Relaxed surfaces of VTa2As3O15 (P2/c)

Miller indices refer to the conventional cell with roughly a = 14.3 Å, b = 4.1 Å, c = 9.1 Å, beta = 108.4°. A slab's termination, or an adsorbate's site, needn't be the most stable one. Unless it was free, the lattice is the bulk crystal's, which may come from another functional.

A (010) slab (18 As, 90 O, 12 Ta and 6 V atoms), relaxed in r2SCAN+rVV10:
126
Lattice="9.1005 0 0 -4.5311 13.67 0 0 0 28.8429" pbc="T T F"
O 6.841 4.517 7.297
O 2.279 9.153 7.297
O 2.275 0 7.472
V 2.275 0 9.019
Ta 6.839 4.5 9.001
Ta 2.281 9.17 9.001
O 7.971 2.84 9.245
O 5.173 3.374 9.244
O 3.947 10.296 9.244
O 1.149 10.83 9.245
O 3.877 0.961 9.35
O -0.613 5.625 9.294
O 5.749 6.176 9.288
O 3.371 7.494 9.288
O 0.632 8.045 9.294
O -3.858 12.709 9.35
O 1.303 1.583 9.373
O -1.283 12.087 9.373
As 4.563 2.192 10.242
As 0.01 6.835 10.241
As 4.56 6.835 10.237
As 4.556 11.478 10.242
As 0.017 2.19 10.255
As 0.002 11.48 10.255
O 8.397 0.988 11.201
O 5.834 1.535 11.154
O 3.373 2.927 11.205
O 0.704 3.432 11.195
O 3.86 5.609 11.18
O 1.218 6.116 11.193
O -1.199 7.554 11.193
O 5.26 8.061 11.18
O -0.685 10.238 11.195
O -3.354 10.743 11.205
O 3.286 12.135 11.154
O 0.723 12.682 11.201
O 6.833 4.503 11.409
O 2.287 9.167 11.409
O 2.275 0 11.623
V 6.825 0 11.559
Ta 2.284 4.516 11.637
Ta -2.265 9.154 11.637
O 6.825 0 13.143
V 2.275 0 13.2
Ta 6.835 4.505 13.178
Ta 2.285 9.165 13.178
O 7.97 2.883 13.42
O 5.206 3.378 13.419
O 2.283 4.517 13.402
O -0.648 5.644 13.441
O 5.733 6.151 13.438
O 3.387 7.519 13.438
O 0.668 8.026 13.441
O -2.264 9.153 13.402
O 3.914 10.292 13.419
O 1.15 10.787 13.42
O 3.864 0.979 13.489
O 1.285 1.567 13.508
O -1.265 12.103 13.508
O -3.845 12.691 13.489
As 0.017 2.187 14.426
As 4.567 2.187 14.417
As 0.01 6.835 14.421
As 4.56 6.835 14.422
As 0.002 11.483 14.426
As 4.553 11.483 14.417
O 5.835 1.567 15.335
O 3.285 12.103 15.335
O 8.414 0.979 15.354
O 3.42 2.883 15.423
O 0.656 3.378 15.424
O 6.834 4.517 15.441
O 3.902 5.644 15.402
O 1.182 6.151 15.405
O -1.163 7.519 15.405
O 5.218 8.026 15.402
O 2.286 9.153 15.441
O -0.637 10.292 15.424
O -3.401 10.787 15.423
O 0.706 12.691 15.354
V 6.825 0 15.643
O 2.275 0 15.7
Ta 2.284 4.505 15.665
Ta -2.265 9.165 15.665
O 6.825 0 17.22
Ta 6.834 4.516 17.206
Ta 2.286 9.154 17.206
V 2.275 0 17.284
O 2.283 4.503 17.434
O -2.264 9.167 17.434
O 3.847 0.988 17.642
O 7.923 2.927 17.638
O 5.254 3.432 17.648
O 5.768 6.116 17.65
O 3.351 7.554 17.65
O 3.866 10.238 17.648
O 1.197 10.743 17.638
O -3.827 12.682 17.642
O 1.283 1.535 17.689
O -0.69 5.609 17.662
O 0.709 8.061 17.662
O -1.264 12.135 17.689
As 0.013 2.192 18.601
As 4.567 2.19 18.588
As 0.01 6.835 18.606
As 4.56 6.835 18.602
As 0.006 11.478 18.601
As 4.553 11.48 18.588
O 8.427 0.961 19.493
O 5.853 1.583 19.47
O 3.937 5.625 19.549
O 5.182 8.045 19.549
O 3.267 12.087 19.47
O 0.692 12.709 19.493
O 3.421 2.84 19.598
O 0.623 3.374 19.599
O 1.198 6.176 19.555
O -1.179 7.494 19.555
O -0.604 10.296 19.599
O -3.402 10.83 19.598
V 6.825 0 19.824
Ta 2.288 4.5 19.842
Ta -2.269 9.17 19.842
O 6.825 0 21.371
O 2.291 4.517 21.546
O -2.271 9.153 21.546

A (010) slab (30 As, 150 O, 20 Ta and 10 V atoms), relaxed in r2SCAN+rVV10 with the first 78 atoms held:
210
Lattice="9.1005 0 0 -4.5311 13.67 0 0 0 36.8535" pbc="T T F"
O 8.423 0.961 15.346
O 5.841 1.561 15.321
O 3.279 12.109 15.321
O 0.696 12.709 15.346
O 3.385 2.86 15.393
O 0.653 3.395 15.387
O 3.912 5.619 15.373
O 1.207 6.159 15.373
O -1.188 7.511 15.373
O 5.208 8.051 15.373
O -0.634 10.275 15.387
O -3.366 10.81 15.393
O 6.836 4.507 15.461
O 2.283 9.163 15.461
O 2.275 0 15.64
V 6.825 0 15.622
Ta 2.285 4.505 15.575
Ta -2.266 9.165 15.575
V 2.275 0 17.227
O 6.825 0 17.208
Ta 6.835 4.505 17.274
Ta 2.284 9.165 17.274
O 2.286 4.507 17.388
O -2.267 9.163 17.388
O 3.873 0.961 17.502
O 1.29 1.561 17.527
O 7.936 2.86 17.455
O 5.204 3.395 17.461
O -0.639 5.619 17.475
O 5.758 6.159 17.475
O 3.362 7.511 17.475
O 0.658 8.051 17.475
O 3.916 10.275 17.461
O 1.184 10.81 17.455
O -1.271 12.109 17.527
O -3.854 12.709 17.502
As 0.013 2.18 18.431
As 4.563 2.18 18.423
As 0.01 6.835 18.425
As 4.56 6.835 18.428
As 0.006 11.49 18.431
As 4.556 11.49 18.423
O 5.841 1.561 19.326
O 3.279 12.109 19.326
O 8.423 0.961 19.352
O 3.385 2.86 19.398
O 0.653 3.395 19.393
O 3.912 5.619 19.378
O 1.207 6.159 19.379
O -1.188 7.511 19.379
O 5.208 8.051 19.378
O -0.634 10.275 19.393
O -3.366 10.81 19.398
O 0.696 12.709 19.352
O 6.836 4.507 19.466
O 2.283 9.163 19.466
O 2.275 0 19.645
V 6.825 0 19.627
Ta 2.285 4.505 19.58
Ta -2.266 9.165 19.58
V 2.275 0 21.232
O 6.825 0 21.213
Ta 6.835 4.505 21.279
Ta 2.284 9.165 21.279
O 2.286 4.507 21.393
O -2.267 9.163 21.393
O 3.873 0.961 21.507
O 1.29 1.561 21.532
O 7.936 2.86 21.46
O 5.204 3.395 21.466
O -0.639 5.619 21.481
O 5.758 6.159 21.48
O 3.362 7.511 21.48
O 0.658 8.051 21.481
O 3.916 10.275 21.466
O 1.184 10.81 21.46
O -1.271 12.109 21.532
O -3.854 12.709 21.507
O 6.842 4.516 7.325
O 2.278 9.154 7.325
O 2.275 0 7.48
V 2.275 0 9.027
Ta 6.839 4.499 9.029
Ta 2.281 9.171 9.029
O 7.968 2.835 9.257
O 5.171 3.374 9.257
O -0.611 5.624 9.306
O 5.75 6.178 9.3
O 3.37 7.492 9.3
O 0.63 8.046 9.306
O 3.949 10.296 9.257
O 1.151 10.835 9.257
O 3.879 0.96 9.355
O 1.301 1.582 9.378
O -1.282 12.088 9.378
O -3.86 12.71 9.355
As 4.56 6.835 10.246
As 0.016 2.185 10.263
As 4.564 2.189 10.25
As 0.01 6.835 10.252
As 0.003 11.485 10.263
As 4.555 11.481 10.25
O 8.398 0.984 11.21
O 5.835 1.534 11.163
O 3.367 2.925 11.205
O 0.706 3.433 11.196
O 3.86 5.604 11.184
O 1.222 6.114 11.198
O -1.203 7.556 11.198
O 5.26 8.066 11.184
O -0.687 10.237 11.196
O -3.348 10.745 11.205
O 3.285 12.136 11.163
O 0.721 12.686 11.21
O 6.83 4.502 11.448
O 2.29 9.168 11.448
O 2.275 0 11.617
V 6.825 0 11.568
Ta 2.284 4.514 11.629
Ta -2.265 9.156 11.629
V 2.275 0 13.196
O 6.825 0 13.153
Ta 6.835 4.504 13.228
Ta 2.285 9.166 13.228
O 7.958 2.861 13.414
O 5.189 3.384 13.423
O 2.286 4.513 13.4
O -0.631 5.635 13.435
O 5.742 6.168 13.434
O 3.378 7.502 13.434
O 0.65 8.035 13.435
O -2.267 9.157 13.4
O 3.931 10.286 13.423
O 1.162 10.809 13.414
O 3.87 0.975 13.472
O 1.282 1.57 13.496
O -1.263 12.1 13.496
O -3.85 12.695 13.472
As 0.011 2.18 14.417
As 4.566 2.181 14.41
As 0.01 6.835 14.411
As 4.56 6.835 14.414
As 0.009 11.49 14.417
As 4.554 11.489 14.41
As 0.015 2.181 22.444
As 4.561 2.18 22.437
As 0.01 6.835 22.439
As 4.56 6.835 22.442
As 0.004 11.489 22.444
As 4.559 11.49 22.437
O 8.42 0.975 23.382
O 5.833 1.57 23.357
O 3.407 2.861 23.439
O 0.639 3.384 23.431
O 3.919 5.635 23.418
O 1.191 6.168 23.419
O -1.172 7.502 23.419
O 5.201 8.035 23.418
O -0.62 10.286 23.431
O -3.388 10.809 23.439
O 3.287 12.1 23.357
O 0.7 12.695 23.382
O 6.837 4.513 23.453
O 2.283 9.157 23.453
Ta 2.285 4.504 23.626
Ta -2.265 9.166 23.626
O 2.275 0 23.7
V 6.825 0 23.658
O 6.825 0 25.237
Ta 6.835 4.514 25.225
Ta 2.285 9.156 25.225
V 2.275 0 25.285
O 2.28 4.502 25.405
O -2.26 9.168 25.405
O 3.848 0.984 25.644
O 7.917 2.925 25.648
O 1.203 10.745 25.648
O -3.829 12.686 25.644
O 1.284 1.534 25.69
O 5.257 3.433 25.658
O -0.691 5.604 25.67
O 5.772 6.114 25.656
O 3.347 7.556 25.656
O 0.71 8.066 25.67
O 3.863 10.237 25.658
O -1.265 12.136 25.69
As 0.014 2.189 26.603
As 4.566 2.185 26.59
As 0.01 6.835 26.608
As 4.56 6.835 26.602
As 0.005 11.481 26.603
As 4.553 11.485 26.59
O 8.429 0.96 27.499
O 5.851 1.582 27.475
O 3.939 5.624 27.547
O 5.18 8.046 27.547
O 3.268 12.088 27.475
O 0.69 12.71 27.499
O 3.418 2.835 27.597
O 0.621 3.374 27.596
O 1.2 6.178 27.554
O -1.181 7.492 27.554
O -0.601 10.296 27.596
O -3.399 10.835 27.597
V 6.825 0 27.826
Ta 2.288 4.499 27.825
Ta -2.269 9.171 27.825
O 6.825 0 29.373
O 2.292 4.516 29.528
O -2.272 9.154 29.528
